Relaxed surfaces of CNi3Co3 (P-3m1)

Miller indices refer to the conventional cell with roughly a = 2.5 Å, c = 26.3 Å. A slab's termination, or an adsorbate's site, needn't be the most stable one. Unless it was free, the lattice is the bulk crystal's, which may come from another functional.

A (0001) slab (4 C, 12 Co and 12 Ni atoms, net moment 0.2 μB), relaxed in PBEsol with the first 22 atoms held:
28
Lattice="2.461 0 0 -1.2305 2.1313 0 0 0 64.6329" pbc="T T F"
Co 0 0 11.297
Co 1.231 0.71 13.255
Ni 0 1.421 15.276
Co 0 0 17.275
Ni 1.231 0.71 19.26
Ni 0 1.421 21.284
Co 0 0 23.269
Ni 1.231 0.71 25.268
Co 0 1.421 27.289
Co 0 0 29.247
Ni 1.231 0.71 31.235
C 1.231 0.71 33.398
C 0 1.421 33.534
Ni 0 1.421 35.697
Co 0 0 37.685
Co 1.231 0.71 39.643
Ni 0 1.421 41.664
Co 0 0 43.663
Ni 1.231 0.71 45.648
Ni 0 1.421 47.672
Co 0 0 49.657
Ni 1.231 0.71 51.656
C 1.231 0.71 7.216
C 0 1.421 7.208
Ni 0 1.421 9.311
Co 0 1.421 53.674
Co 0 0 55.64
Ni 1.231 0.71 57.61
